Relaxed structures from a DFT study of interstitial H in amorphous In-Ga-Zn oxide (In:Ga:Zn = 2:1:3)

They can include metastable forms and reference structures, such as a clean host or a free molecule. Learned potentials proposed many of the starting structures, and made any amorphous part.

A periodic cell (Ga12HIn24O90Zn36, charge +1), relaxed in r2SCAN:
163
Lattice="12.6884 0 0 0 12.6884 0 0 0 12.6884" pbc="T T T"
O 4.381 5.513 0.033
Ga 6.193 5.991 0.081
Zn 8.876 10.329 0.126
O 1.437 1.803 0.292
O 12.199 12.243 0.508
In 6.054 2.375 0.578
Ga 1.207 3.613 0.575
O 6.981 0.291 0.673
O 2.207 9.427 0.737
O 4.156 11.975 0.71
O 12.073 3.827 0.769
O 12.101 9.651 0.784
O 5.62 7.836 0.946
Zn 8.34 4.179 0.984
Zn 11.064 5.464 1.037
O 8.82 8.455 1.026
In 0.631 7.999 1.345
Zn 3.884 8.41 1.47
O 9.504 11.567 1.538
In 8.829 0.954 1.551
Ga 3.487 5.481 1.637
In 5.994 11.297 1.637
O 7.203 5.854 1.687
O 10.883 1.481 1.783
O 4.391 2.453 1.752
Ga 11.287 11.082 1.779
Zn 2.889 10.915 1.898
In 0.448 0.833 1.951
O 2.218 4.222 1.982
O 2.576 7.057 2.021
Zn 3.813 0.716 2.098
O 7.456 2.625 2.127
O 11.691 6.885 2.119
Zn 7.146 8.402 2.068
O 9.764 4.455 2.229
Zn 10.197 8.204 2.334
O 4.361 9.868 2.673
O 2.231 12.537 2.824
O 7.203 10.18 2.924
In 11.121 3.127 3.013
O 4.632 5.231 3.118
O 10.672 9.887 3.213
Ga 6.357 5.853 3.318
O 12.26 11.974 3.262
O 5.352 12.652 3.277
O 0.359 2.42 3.388
Zn 6.641 1.474 3.462
Zn 4.267 3.314 3.47
O 0.65 8.338 3.613
O 8.288 0.434 3.674
Zn 1.425 4.029 3.731
Zn 9.225 5.311 3.83
In 8.899 11.06 3.801
Zn 2.282 7.231 4.023
O 9.743 7.213 4.04
O 6.575 7.635 3.962
Zn 5.117 8.954 4.232
In 11.89 6.77 4.339
In 12.572 10.13 4.33
O 11.064 4.779 4.506
O 1.116 5.743 4.528
O 7.486 5.154 4.616
Zn 11.645 0.517 4.749
O 5.623 2.542 4.711
O 2.743 2.983 4.841
Zn 2.163 12.43 4.827
O 10.571 2.192 4.968
O 3.714 7.713 5.215
In 8.242 7.832 5.33
In 5.381 12.023 5.255
O 1.64 10.648 5.392
O 10.137 12.124 5.383
Zn 8.925 1.05 5.465
O 8.43 9.87 5.641
Zn 6.903 3.7 5.691
O 0.618 0.687 5.842
O 4.975 10.095 5.805
O 11.468 9.345 5.906
O 3.668 0.299 6.001
Ga 1.385 2.365 6.022
Ga 11.134 3.655 5.97
In 4.285 2.452 6.333
Zn 0.92 5.584 6.505
In 3.048 9.55 6.493
O 7.969 2.329 6.635
O 0.19 3.64 6.569
O 11.975 6.714 6.553
Zn 10.164 10.572 6.551
O 6.962 12.289 6.564
O 5.24 4.354 6.763
In 4.255 6.468 6.837
H 0.761 10.777 7.001
O 8.626 7.109 7.198
O 1.46 8.244 7.26
Ga 12.359 8.537 7.267
Zn 7.511 10.574 7.281
O 10.322 4.352 7.446
O 2.563 5.439 7.409
O 2.516 2.286 7.504
Zn 12.535 0.146 7.645
O 0.159 10.787 7.783
Zn 6.88 1.039 7.877
Zn 8.738 3.454 8.045
O 11.072 1.3 8.058
In 10.472 6.406 8.097
O 3.882 8.287 8.088
O 5.053 1.575 8.16
O 9.358 11.153 8.213
In 3.233 0.348 8.308
O 3.109 10.916 8.345
O 5.72 6.374 8.38
Zn 2.36 3.957 8.643
Ga 5.621 4.563 8.601
Zn 9.59 0.36 8.74
O 6.886 9.397 8.707
O 11.415 8.217 8.803
In 7.413 7.365 8.947
Ga 2.261 7.806 8.9
O 1.173 0.147 9.072
O 7.158 3.805 9.109
In 11.697 2.981 9.228
In 4.885 9.928 9.194
O 7.948 0.888 9.518
Ga 1.183 10.975 9.516
O 0.993 3.16 9.723
O 4.17 4.095 9.687
O 9.708 3.303 9.845
O 11.823 5.252 9.824
O 9.146 6.539 9.799
Zn 9.505 10.357 9.883
Zn 4.769 2.244 10.048
O 2.106 6.35 9.973
O 1.411 9.083 9.999
O 5.35 11.706 10.232
O 3.298 1.078 10.43
O 12.171 10.878 10.585
Zn 10.062 4.991 10.682
In 7.897 2.777 10.818
In 11.948 8.769 10.774
In 1.273 1.405 10.866
Ga 0.561 5.79 10.891
O 4.36 8.856 10.902
O 11.798 1.494 11.028
Zn 3.397 5.272 11.081
O 9.868 9.089 11.22
O 2.095 11.348 11.25
In 7.09 12.339 11.24
O 6.098 1.701 11.294
O 9.236 11.767 11.282
O 6.891 7.137 11.356
Zn 11.101 12.392 11.436
Zn 2.711 9.435 11.53
Zn 3.906 12.208 11.489
In 8.91 7.373 11.886
Zn 5.947 8.843 11.945
O 1.681 4.773 11.953
O 12.673 7.216 11.981
O 6.865 4.196 12.285
O 9.654 5.543 12.432
Zn 0.626 10.87 12.437
O 9.066 2.354 12.536
O 6.912 10.423 12.457
Zn 11.012 2.37 12.607

A periodic cell (Ga12HIn24O90Zn36, charge +1), relaxed in HSE06:
163
Lattice="12.6884 0 0 0 12.6884 0 0 0 12.6884" pbc="T T T"
O 4.385 5.521 0.035
Ga 6.198 5.994 0.079
Zn 8.866 10.338 0.154
O 1.435 1.808 0.301
O 12.22 12.243 0.533
In 6.067 2.377 0.576
Ga 1.208 3.616 0.579
O 6.988 0.286 0.677
O 2.201 9.42 0.734
O 4.175 11.958 0.72
O 12.08 3.831 0.782
O 12.105 9.659 0.846
O 5.62 7.833 0.937
Zn 8.337 4.179 0.981
Zn 11.049 5.463 1.022
O 8.835 8.455 1.009
In 0.632 8.006 1.345
Zn 3.884 8.4 1.465
O 9.524 11.586 1.542
In 8.826 0.96 1.553
Ga 3.492 5.484 1.634
In 6.008 11.295 1.641
O 7.203 5.861 1.681
O 10.871 1.479 1.797
O 4.428 2.427 1.77
Ga 11.297 11.1 1.81
Zn 2.912 10.901 1.905
In 0.465 0.829 1.96
O 2.239 4.212 1.974
O 2.573 7.053 2.018
Zn 7.152 8.403 2.05
Zn 3.835 0.693 2.107
O 7.459 2.612 2.117
O 11.698 6.888 2.099
O 9.767 4.449 2.218
Zn 10.22 8.233 2.32
O 4.372 9.844 2.671
O 2.235 12.529 2.822
O 7.24 10.186 2.89
In 11.121 3.128 3.007
O 4.642 5.234 3.106
O 10.662 9.908 3.237
Ga 6.364 5.855 3.312
O 12.277 11.972 3.282
O 5.363 12.621 3.297
O 0.352 2.417 3.367
Zn 6.625 1.465 3.45
Zn 4.275 3.322 3.471
O 0.634 8.334 3.616
O 8.287 0.441 3.668
Zn 1.435 4.016 3.719
Zn 9.227 5.318 3.818
In 8.899 11.083 3.8
Zn 2.276 7.226 4.022
O 9.752 7.219 4.025
O 6.585 7.636 3.956
Zn 5.096 8.926 4.242
In 11.897 6.75 4.3
In 12.572 10.122 4.338
O 11.074 4.778 4.476
O 1.114 5.734 4.512
O 7.484 5.127 4.588
O 5.611 2.527 4.716
Zn 11.646 0.532 4.751
O 2.734 2.98 4.848
Zn 2.145 12.422 4.834
O 10.578 2.217 4.964
O 3.706 7.688 5.233
In 8.258 7.878 5.285
In 5.354 12.015 5.274
Zn 8.936 1.085 5.44
O 1.636 10.635 5.398
O 10.132 12.15 5.381
O 8.429 9.897 5.626
Zn 6.883 3.696 5.686
O 4.94 10.091 5.785
O 0.613 0.701 5.853
O 11.482 9.384 5.928
O 3.656 0.303 6.002
Ga 1.379 2.373 6.031
Ga 11.126 3.685 5.963
In 4.274 2.439 6.332
O 0.18 3.651 6.547
Zn 0.915 5.574 6.485
O 11.964 6.72 6.508
In 3.042 9.553 6.508
Zn 10.16 10.601 6.545
O 7.962 2.323 6.633
O 6.905 12.271 6.593
O 5.219 4.337 6.768
In 4.229 6.464 6.859
H 0.758 10.784 7.028
O 8.595 7.17 7.155
Ga 12.362 8.506 7.239
O 1.46 8.249 7.265
Zn 7.513 10.574 7.283
O 10.236 4.425 7.363
O 2.543 5.444 7.426
O 2.513 2.28 7.502
Zn 12.554 0.17 7.668
O 0.166 10.817 7.809
Zn 6.87 1.04 7.882
Zn 8.739 3.448 8.041
In 10.415 6.434 8.02
O 11.086 1.31 8.113
O 3.873 8.286 8.095
O 5.036 1.571 8.159
O 9.352 11.151 8.22
In 3.231 0.351 8.316
O 3.145 10.929 8.335
O 5.722 6.355 8.358
Zn 2.362 3.942 8.649
Ga 5.617 4.548 8.597
Zn 9.586 0.355 8.744
O 6.861 9.388 8.696
O 11.433 8.168 8.776
In 7.393 7.374 8.906
Ga 2.256 7.809 8.902
O 1.19 0.147 9.101
O 7.148 3.787 9.111
In 4.883 9.939 9.199
In 11.706 2.936 9.34
O 7.947 0.891 9.527
Ga 1.165 10.981 9.539
O 1.009 3.119 9.738
O 4.173 4.089 9.692
O 9.124 6.559 9.741
O 9.707 3.318 9.832
O 11.848 5.205 9.854
Zn 9.494 10.367 9.899
O 2.108 6.367 9.99
O 1.405 9.09 9.988
Zn 4.775 2.232 10.054
O 5.375 11.695 10.253
O 3.31 1.062 10.441
Zn 10.057 5.035 10.632
O 12.169 10.857 10.609
In 11.947 8.748 10.727
In 7.904 2.779 10.816
In 1.299 1.393 10.892
Ga 0.566 5.797 10.902
O 4.363 8.884 10.901
O 11.816 1.482 11.069
Zn 3.397 5.269 11.085
O 9.889 9.062 11.189
O 6.114 1.707 11.305
O 2.089 11.338 11.262
O 9.234 11.763 11.293
In 7.095 12.346 11.255
O 6.899 7.135 11.358
Zn 2.698 9.421 11.523
Zn 3.914 12.184 11.493
Zn 11.109 12.375 11.477
In 8.904 7.384 11.868
Zn 5.95 8.841 11.942
O 1.68 4.775 11.959
O 0 7.244 11.966
O 6.866 4.193 12.29
O 9.662 5.569 12.396
O 9.065 2.347 12.526
O 6.914 10.425 12.463
Zn 0.616 10.845 12.456
Zn 11.012 2.371 12.639

A periodic cell (Ga12HIn24O90Zn36, charge +1), relaxed in r2SCAN:
163
Lattice="12.6884 0 0 0 12.6884 0 0 0 12.6884" pbc="T T T"
O 4.359 5.52 0.017
Ga 6.184 5.995 0.066
Zn 8.874 10.308 0.15
O 1.468 1.765 0.343
In 6.062 2.389 0.566
Ga 1.215 3.576 0.567
O 12.204 12.239 0.561
O 6.98 0.302 0.677
O 2.162 9.484 0.747
O 4.16 11.961 0.71
O 12.094 3.834 0.754
O 12.043 9.622 0.818
O 5.613 7.828 0.918
Zn 8.343 4.188 0.969
Zn 11.062 5.466 1.023
O 8.821 8.425 1.024
In 0.614 8.014 1.406
Zn 3.885 8.433 1.449
O 9.508 11.573 1.54
In 8.831 0.961 1.555
Ga 3.497 5.516 1.643
In 6 11.301 1.639
O 4.384 2.476 1.727
O 7.196 5.853 1.668
O 10.884 1.496 1.803
Ga 11.28 11.08 1.828
O 2.188 4.285 1.936
In 0.441 0.832 2.005
O 2.581 7.092 2.017
Zn 2.895 10.925 1.965
Zn 3.814 0.732 2.062
O 7.459 2.634 2.115
O 11.678 6.871 2.132
Zn 7.136 8.407 2.056
O 9.763 4.458 2.212
Zn 10.2 8.212 2.346
O 4.38 9.862 2.662
O 2.24 12.572 2.811
O 7.224 10.184 2.905
In 11.117 3.139 3.037
O 4.633 5.232 3.105
Ga 6.36 5.853 3.305
O 10.665 9.892 3.251
O 12.25 11.977 3.301
O 5.35 12.655 3.273
O 0.369 2.452 3.401
Zn 6.638 1.476 3.453
Zn 4.266 3.316 3.458
O 0.623 8.334 3.619
O 8.293 0.452 3.672
Zn 1.436 4.063 3.72
Zn 9.234 5.322 3.821
In 8.894 11.077 3.809
O 6.546 7.641 3.932
O 9.723 7.221 4.043
Zn 2.263 7.255 4.05
Zn 5.06 8.932 4.252
In 11.884 6.79 4.379
In 12.592 10.136 4.39
O 11.079 4.782 4.482
O 7.487 5.16 4.603
O 1.133 5.747 4.551
O 5.629 2.563 4.688
Zn 11.63 0.526 4.782
O 2.739 2.988 4.831
Zn 2.185 12.431 4.815
O 10.582 2.216 5
O 1.809 10.577 5.127
O 3.704 7.704 5.231
In 5.379 11.989 5.246
In 8.205 7.87 5.29
O 10.115 12.151 5.407
Zn 8.92 1.082 5.463
O 8.408 9.899 5.629
Zn 6.9 3.715 5.687
O 0.637 0.662 5.819
O 4.981 10.071 5.824
O 11.463 9.347 5.944
O 3.686 0.302 5.988
Ga 1.356 2.364 5.994
Ga 11.139 3.71 5.989
In 4.292 2.424 6.302
O 11.974 6.707 6.515
In 3.003 9.607 6.526
Zn 10.139 10.578 6.543
O 7.955 2.339 6.634
O 0.182 3.627 6.63
Zn 0.899 5.643 6.55
O 6.943 12.289 6.568
O 5.219 4.347 6.762
In 4.239 6.496 6.864
O 8.583 7.204 7.175
O 1.448 8.264 7.295
Zn 7.496 10.577 7.282
O 10.223 4.47 7.359
Ga 12.434 8.927 7.441
O 2.507 2.264 7.472
O 2.54 5.479 7.467
Zn 12.562 12.647 7.572
Zn 6.883 1.038 7.877
O 0.071 10.728 7.936
Zn 8.756 3.476 8.025
In 10.457 6.526 7.952
O 11.165 1.228 8.089
O 3.884 8.294 8.113
O 5.053 1.591 8.152
O 9.333 11.148 8.214
In 3.237 0.337 8.305
O 3.203 10.928 8.309
O 5.729 6.37 8.381
Zn 2.482 3.904 8.548
Ga 5.646 4.556 8.583
Zn 9.616 0.353 8.712
O 6.92 9.405 8.744
Ga 2.259 7.858 8.931
O 11.503 8.176 8.857
In 7.421 7.363 8.957
O 1.184 0.132 9.055
O 7.188 3.828 9.112
In 4.914 9.94 9.177
In 11.758 2.833 9.322
O 7.979 0.896 9.501
Ga 1.043 10.975 9.538
O 4.189 4.092 9.678
O 9.205 6.555 9.746
O 1.178 2.993 9.786
O 9.754 3.274 9.803
O 11.957 5.049 9.882
Zn 9.423 10.355 9.886
Zn 4.792 2.232 10.043
O 2.13 6.435 10.064
O 1.421 9.135 10.064
O 5.403 11.71 10.23
O 3.349 1.045 10.434
H 1.257 3.599 10.581
Zn 10.123 5.005 10.579
O 12.146 10.879 10.724
In 7.936 2.783 10.799
In 11.899 8.784 10.836
Ga 0.565 5.863 10.916
O 4.354 8.944 10.927
In 1.335 1.054 11.013
O 11.874 1.463 11.084
Zn 3.423 5.291 11.051
O 9.816 9.088 11.221
In 7.118 12.355 11.248
O 6.134 1.714 11.285
O 6.895 7.137 11.329
O 2.022 11.496 11.297
O 9.226 11.765 11.297
Zn 3.981 12.18 11.489
Zn 11.065 12.383 11.519
Zn 2.709 9.523 11.551
O 1.644 4.568 11.76
In 8.914 7.337 11.882
Zn 5.963 8.857 11.934
O 12.649 7.212 12.024
O 6.871 4.208 12.27
O 9.691 5.507 12.365
O 9.088 2.337 12.518
O 6.92 10.427 12.47
Zn 0.618 10.831 12.525
Zn 11.024 2.382 12.634

A periodic cell (Ga12HIn24O90Zn36, charge +1), relaxed in HSE06:
163
Lattice="12.6884 0 0 0 12.6884 0 0 0 12.6884" pbc="T T T"
O 4.365 5.527 0.017
Ga 6.19 5.995 0.062
Zn 8.862 10.313 0.176
O 1.466 1.763 0.35
In 6.073 2.387 0.563
Ga 1.221 3.573 0.572
O 12.217 12.234 0.593
O 6.986 0.296 0.68
O 2.151 9.476 0.741
O 4.177 11.946 0.719
O 12.106 3.838 0.757
O 5.613 7.823 0.908
O 12.04 9.623 0.891
Zn 8.339 4.185 0.966
Zn 11.052 5.464 1.003
O 8.834 8.425 1.008
In 0.616 8.015 1.412
Zn 3.885 8.42 1.445
O 9.522 11.59 1.543
In 8.827 0.966 1.555
Ga 3.501 5.513 1.637
In 6.011 11.297 1.641
O 4.421 2.446 1.746
O 7.198 5.859 1.66
O 10.871 1.495 1.815
O 2.212 4.269 1.931
Ga 11.283 11.093 1.865
In 0.455 0.825 2.014
O 2.578 7.084 2.01
Zn 7.142 8.405 2.035
Zn 2.914 10.912 1.963
Zn 3.834 0.707 2.077
O 7.461 2.62 2.103
O 11.686 6.869 2.115
O 9.77 4.451 2.195
Zn 10.227 8.239 2.328
O 4.386 9.839 2.656
O 2.242 12.559 2.811
O 7.254 10.187 2.874
In 11.117 3.139 3.031
O 4.643 5.234 3.09
Ga 6.366 5.853 3.296
O 10.647 9.913 3.279
O 12.265 11.973 3.324
O 5.36 12.623 3.292
Zn 6.621 1.466 3.439
O 0.36 2.448 3.375
Zn 4.276 3.323 3.459
O 0.612 8.329 3.618
O 8.29 0.461 3.665
Zn 1.444 4.049 3.71
Zn 9.233 5.33 3.8
In 8.886 11.101 3.806
O 6.559 7.639 3.922
Zn 2.26 7.247 4.048
O 9.728 7.228 4.022
In 11.89 6.769 4.346
Zn 5.049 8.908 4.252
In 12.588 10.121 4.394
O 11.079 4.781 4.452
O 1.131 5.739 4.532
O 7.484 5.129 4.569
O 5.617 2.545 4.694
Zn 11.63 0.539 4.784
O 2.731 2.982 4.838
Zn 2.163 12.417 4.822
O 10.591 2.24 4.996
O 3.701 7.679 5.243
In 8.22 7.917 5.239
O 1.786 10.567 5.159
In 5.352 11.987 5.267
Zn 8.931 1.12 5.438
O 10.106 12.18 5.404
O 8.402 9.927 5.612
Zn 6.88 3.71 5.68
O 0.629 0.674 5.833
O 4.956 10.067 5.794
O 3.67 0.31 5.983
Ga 1.354 2.369 6.004
Ga 11.135 3.741 5.979
O 11.473 9.387 5.968
In 4.279 2.414 6.301
Zn 0.891 5.637 6.529
O 11.961 6.703 6.468
In 3.011 9.607 6.533
Zn 10.128 10.608 6.531
O 7.955 2.341 6.634
O 0.18 3.642 6.592
O 6.891 12.277 6.596
O 5.2 4.328 6.764
In 4.216 6.494 6.884
O 8.559 7.256 7.123
O 10.175 4.521 7.305
O 1.446 8.288 7.303
Zn 7.499 10.58 7.285
O 2.501 2.259 7.478
O 2.523 5.482 7.475
Ga 12.446 8.969 7.453
Zn 12.582 12.675 7.598
Zn 6.878 1.046 7.881
In 10.419 6.574 7.864
Zn 8.762 3.482 8.023
O 0.045 10.751 7.986
O 11.18 1.237 8.149
O 5.038 1.588 8.15
O 3.876 8.288 8.123
O 9.328 11.146 8.22
In 3.241 0.336 8.312
O 3.279 10.945 8.268
O 5.738 6.352 8.351
Zn 2.481 3.897 8.553
Ga 5.645 4.542 8.574
Zn 9.614 0.348 8.722
O 6.898 9.392 8.728
O 11.517 8.152 8.829
In 7.41 7.368 8.908
Ga 2.251 7.863 8.933
O 1.204 0.12 9.083
O 7.181 3.814 9.112
In 4.919 9.949 9.182
In 11.756 2.805 9.415
O 7.979 0.9 9.51
Ga 0.994 10.986 9.592
O 4.193 4.089 9.676
O 9.191 6.58 9.68
O 1.185 2.975 9.815
O 9.751 3.29 9.798
O 11.981 4.996 9.937
Zn 9.431 10.365 9.902
Zn 4.795 2.223 10.047
O 2.127 6.446 10.072
O 1.412 9.146 10.056
O 5.427 11.698 10.255
O 3.356 1.029 10.441
Zn 10.119 5.051 10.525
H 1.27 3.587 10.596
In 7.941 2.783 10.796
In 11.894 8.748 10.797
O 12.129 10.843 10.77
Ga 0.578 5.853 10.933
O 4.354 8.976 10.928
In 1.357 1.046 11.035
Zn 3.428 5.293 11.049
O 11.888 1.44 11.125
O 9.834 9.061 11.197
O 6.145 1.721 11.293
O 6.9 7.132 11.328
O 2.004 11.495 11.319
O 9.222 11.76 11.307
In 7.124 12.361 11.263
Zn 2.695 9.517 11.544
Zn 3.99 12.166 11.494
Zn 11.065 12.365 11.573
O 1.659 4.566 11.772
In 8.903 7.348 11.865
Zn 5.963 8.852 11.93
O 12.667 7.228 12.011
O 6.873 4.203 12.275
O 9.702 5.539 12.326
O 9.087 2.325 12.508
O 6.92 10.425 12.479
Zn 0.603 10.803 12.557
Zn 11.024 2.385 12.662

A periodic cell (Ga12HIn24O90Zn36, charge +1), relaxed in r2SCAN:
163
Lattice="12.6884 0 0 0 12.6884 0 0 0 12.6884" pbc="T T T"
O 4.38 5.512 0.052
Ga 6.176 6.044 0.098
Zn 8.906 10.32 0.129
O 1.395 1.82 0.285
O 12.239 12.198 0.546
In 6.121 2.452 0.563
Ga 1.192 3.612 0.611
Zn 11.489 5.758 0.583
O 7.004 0.348 0.707
Zn 8.544 4.421 0.697
O 4.184 11.964 0.718
O 12.034 3.909 0.811
O 2.221 9.445 0.774
O 12.112 9.586 0.772
O 5.627 7.855 0.93
O 8.832 8.43 1.012
In 8.885 0.904 1.538
In 0.681 8.05 1.49
Zn 3.902 8.418 1.487
O 9.553 11.538 1.544
O 10.907 1.498 1.703
O 4.468 2.461 1.749
Ga 3.491 5.479 1.661
O 7.221 5.895 1.68
In 6.018 11.302 1.653
Ga 11.331 11.04 1.805
In 0.457 0.821 1.955
O 2.23 4.213 1.998
Zn 2.926 10.925 1.973
Zn 3.847 0.734 2.06
O 11.707 6.867 2.113
O 2.6 7.065 2.059
Zn 7.161 8.404 2.071
O 7.386 2.554 2.277
Zn 10.215 8.186 2.317
O 9.347 4.087 2.39
H 8.105 3.231 2.52
O 4.403 9.86 2.689
O 2.259 12.586 2.796
In 11.141 3.202 2.889
O 7.264 10.188 2.894
O 4.654 5.213 3.114
O 10.716 9.855 3.228
O 0.348 2.44 3.337
Ga 6.365 5.87 3.318
O 12.275 11.967 3.279
O 5.33 12.595 3.317
Zn 4.279 3.298 3.481
O 8.34 0.422 3.65
Zn 6.63 1.333 3.61
O 0.639 8.324 3.666
Zn 1.432 4.013 3.76
Zn 9.219 5.34 3.797
In 8.941 11.046 3.81
O 9.724 7.212 4.016
O 6.562 7.655 3.951
Zn 2.278 7.206 4.082
Zn 5.055 8.919 4.281
O 11.079 4.785 4.386
In 11.889 6.785 4.377
In 12.604 10.146 4.409
O 1.122 5.719 4.543
O 7.468 5.174 4.634
Zn 11.666 0.557 4.736
O 5.621 2.527 4.729
Zn 2.183 12.448 4.807
O 10.59 2.218 4.91
O 2.738 2.947 4.854
O 1.829 10.584 5.118
O 3.711 7.687 5.239
In 8.23 7.844 5.313
In 5.331 11.949 5.306
Zn 8.986 1.086 5.445
O 10.159 12.14 5.376
O 8.435 9.878 5.641
Zn 6.887 3.713 5.699
O 0.644 0.663 5.825
Ga 11.14 3.702 5.888
O 4.956 10.035 5.873
O 3.663 0.298 6.028
O 11.477 9.356 5.96
Ga 1.377 2.349 6.058
In 4.282 2.433 6.353
Zn 0.902 5.636 6.544
O 11.946 6.632 6.497
In 2.966 9.593 6.548
Zn 10.151 10.595 6.549
O 7.965 2.318 6.614
O 0.159 3.607 6.602
O 6.943 12.266 6.566
O 5.236 4.334 6.784
In 4.244 6.484 6.87
O 8.631 7.123 7.175
O 1.406 8.232 7.286
Zn 7.519 10.571 7.3
O 10.316 4.357 7.386
O 2.559 5.423 7.399
O 2.514 2.28 7.533
Ga 12.432 8.985 7.478
Zn 12.562 12.667 7.603
Zn 6.882 1.024 7.859
O 0.148 10.754 7.944
O 11.133 1.24 8.013
Zn 8.739 3.481 7.993
In 10.529 6.489 8.019
O 3.844 8.278 8.117
O 5.057 1.561 8.183
O 9.362 11.159 8.225
In 3.216 0.336 8.337
O 3.156 10.917 8.347
O 5.724 6.37 8.387
Zn 2.387 3.959 8.64
Ga 5.629 4.559 8.611
Zn 9.622 0.38 8.713
O 6.872 9.387 8.698
O 11.438 8.254 8.849
In 7.423 7.372 8.912
Ga 2.225 7.802 8.918
In 11.72 3.006 9.045
O 1.167 0.165 9.099
O 7.19 3.831 9.102
In 4.885 9.926 9.188
O 7.966 0.878 9.498
Ga 1.096 10.984 9.572
O 0.971 3.239 9.728
O 4.184 4.091 9.707
O 11.816 5.252 9.707
O 9.742 3.281 9.801
O 9.17 6.584 9.771
Zn 9.638 10.419 9.907
O 2.118 6.321 9.974
Zn 4.773 2.229 10.059
O 1.381 9.036 10.081
O 5.359 11.703 10.261
O 3.288 1.094 10.464
Zn 10.05 5.007 10.556
O 12.141 10.849 10.696
In 1.25 1.46 10.845
In 7.934 2.736 10.758
Ga 0.573 5.671 10.786
In 11.955 8.716 10.856
O 4.378 8.859 10.912
O 11.787 1.508 11.026
Zn 3.399 5.255 11.105
O 2.105 11.322 11.249
In 7.101 12.338 11.249
O 6.13 1.72 11.297
O 9.883 9.118 11.25
O 9.251 11.804 11.317
O 6.893 7.148 11.352
Zn 2.736 9.432 11.547
Zn 3.899 12.206 11.498
Zn 11.131 12.409 11.494
In 8.902 7.402 11.844
Zn 5.967 8.882 11.94
O 1.666 4.741 11.96
O 12.564 7.012 11.99
O 6.902 4.247 12.282
O 9.783 5.591 12.374
O 6.939 10.449 12.475
Zn 0.667 10.843 12.472
O 9.032 2.427 12.558
Zn 11.003 2.404 12.562

A periodic cell (Ga12HIn24O90Zn36, charge +1), relaxed in HSE06:
163
Lattice="12.6884 0 0 0 12.6884 0 0 0 12.6884" pbc="T T T"
O 4.38 5.526 0.049
Ga 6.177 6.047 0.095
Zn 8.901 10.317 0.15
O 1.401 1.825 0.302
In 6.14 2.458 0.562
Ga 1.19 3.619 0.612
Zn 11.473 5.767 0.566
O 12.257 12.207 0.572
O 7.014 0.346 0.712
Zn 8.554 4.436 0.679
O 4.207 11.942 0.73
O 12.039 3.919 0.816
O 2.213 9.436 0.774
O 5.625 7.856 0.916
O 12.116 9.6 0.851
O 8.854 8.422 0.99
In 8.884 0.906 1.536
In 0.687 8.065 1.519
Zn 3.904 8.409 1.488
O 9.572 11.555 1.538
O 10.892 1.498 1.721
Ga 3.491 5.483 1.654
O 7.223 5.916 1.672
In 6.035 11.295 1.656
O 4.509 2.433 1.764
Ga 11.338 11.062 1.84
In 0.476 0.819 1.969
O 2.248 4.204 1.988
Zn 7.172 8.392 2.045
Zn 2.951 10.914 1.98
Zn 3.872 0.71 2.068
O 11.723 6.876 2.095
O 2.598 7.063 2.062
O 7.41 2.553 2.261
Zn 10.238 8.214 2.307
O 9.355 4.09 2.371
H 8.124 3.23 2.496
O 4.41 9.837 2.693
O 2.265 12.577 2.796
In 11.133 3.197 2.897
O 7.301 10.184 2.855
O 4.663 5.216 3.095
O 0.339 2.437 3.318
Ga 6.372 5.869 3.308
O 10.699 9.881 3.255
O 12.29 11.969 3.302
O 5.347 12.566 3.332
Zn 4.284 3.307 3.477
O 8.335 0.431 3.639
Zn 6.615 1.337 3.582
Zn 1.436 4.004 3.746
O 0.63 8.324 3.676
Zn 9.216 5.335 3.795
In 8.935 11.071 3.804
O 6.573 7.652 3.94
O 9.73 7.214 3.997
Zn 2.278 7.198 4.09
In 11.897 6.763 4.346
Zn 5.046 8.893 4.288
O 11.086 4.785 4.357
In 12.599 10.139 4.417
O 1.123 5.713 4.529
O 7.459 5.141 4.603
Zn 11.662 0.572 4.745
O 5.605 2.512 4.729
Zn 2.163 12.439 4.815
O 10.594 2.244 4.919
O 2.726 2.943 4.857
O 1.808 10.579 5.15
O 3.715 7.658 5.256
In 8.243 7.897 5.256
In 5.309 11.947 5.32
Zn 8.987 1.12 5.421
O 10.147 12.169 5.374
O 8.425 9.913 5.615
Zn 6.864 3.706 5.695
O 0.634 0.674 5.841
O 4.935 10.034 5.849
Ga 11.123 3.74 5.895
O 3.653 0.301 6.02
O 11.484 9.402 5.982
Ga 1.362 2.36 6.062
In 4.266 2.42 6.345
Zn 0.888 5.618 6.528
O 11.949 6.658 6.455
Zn 10.134 10.623 6.535
O 7.956 2.311 6.613
O 0.15 3.631 6.56
In 2.976 9.599 6.559
O 6.891 12.254 6.59
O 5.211 4.313 6.788
In 4.215 6.476 6.896
O 8.601 7.223 7.13
O 10.174 4.49 7.255
O 1.417 8.26 7.294
Zn 7.512 10.57 7.294
O 2.535 5.431 7.428
O 2.506 2.268 7.524
Ga 12.445 9.003 7.479
Zn 12.585 12.68 7.627
Zn 6.87 1.029 7.861
In 10.472 6.533 7.911
Zn 8.743 3.485 7.981
O 0.129 10.761 7.994
O 11.149 1.236 8.086
O 3.843 8.273 8.129
O 5.037 1.56 8.177
O 9.346 11.151 8.226
In 3.217 0.337 8.341
O 3.219 10.933 8.318
O 5.736 6.349 8.356
Zn 2.386 3.934 8.645
Ga 5.626 4.542 8.605
Zn 9.609 0.362 8.713
O 6.856 9.384 8.695
O 11.462 8.207 8.818
In 7.407 7.382 8.868
Ga 2.222 7.81 8.921
O 1.187 0.149 9.133
O 7.18 3.811 9.102
In 4.891 9.937 9.193
In 11.743 2.887 9.256
O 7.962 0.879 9.505
Ga 1.061 10.986 9.619
O 4.189 4.085 9.711
O 11.854 5.149 9.741
O 9.158 6.61 9.706
O 1.024 3.154 9.763
O 9.737 3.292 9.771
Zn 9.592 10.419 9.917
O 2.113 6.347 9.995
Zn 4.784 2.218 10.063
O 1.373 9.045 10.079
O 5.394 11.688 10.282
O 3.319 1.06 10.472
Zn 10.053 5.05 10.483
In 7.941 2.732 10.748
O 12.139 10.823 10.743
Ga 0.574 5.683 10.798
In 11.941 8.695 10.805
In 1.306 1.411 10.895
O 4.379 8.897 10.914
O 11.814 1.498 11.073
Zn 3.394 5.252 11.103
O 9.889 9.095 11.222
O 6.148 1.728 11.309
O 2.095 11.322 11.274
O 9.249 11.803 11.318
In 7.109 12.346 11.267
O 6.901 7.145 11.352
Zn 2.722 9.424 11.545
Zn 3.921 12.169 11.503
Zn 11.131 12.389 11.541
In 8.898 7.402 11.82
Zn 5.972 8.881 11.935
O 1.662 4.752 11.968
O 12.537 7.027 11.96
O 6.9 4.246 12.293
O 9.78 5.599 12.326
O 9.035 2.418 12.537
O 6.945 10.452 12.48
Zn 0.655 10.815 12.505
Zn 11.004 2.413 12.602
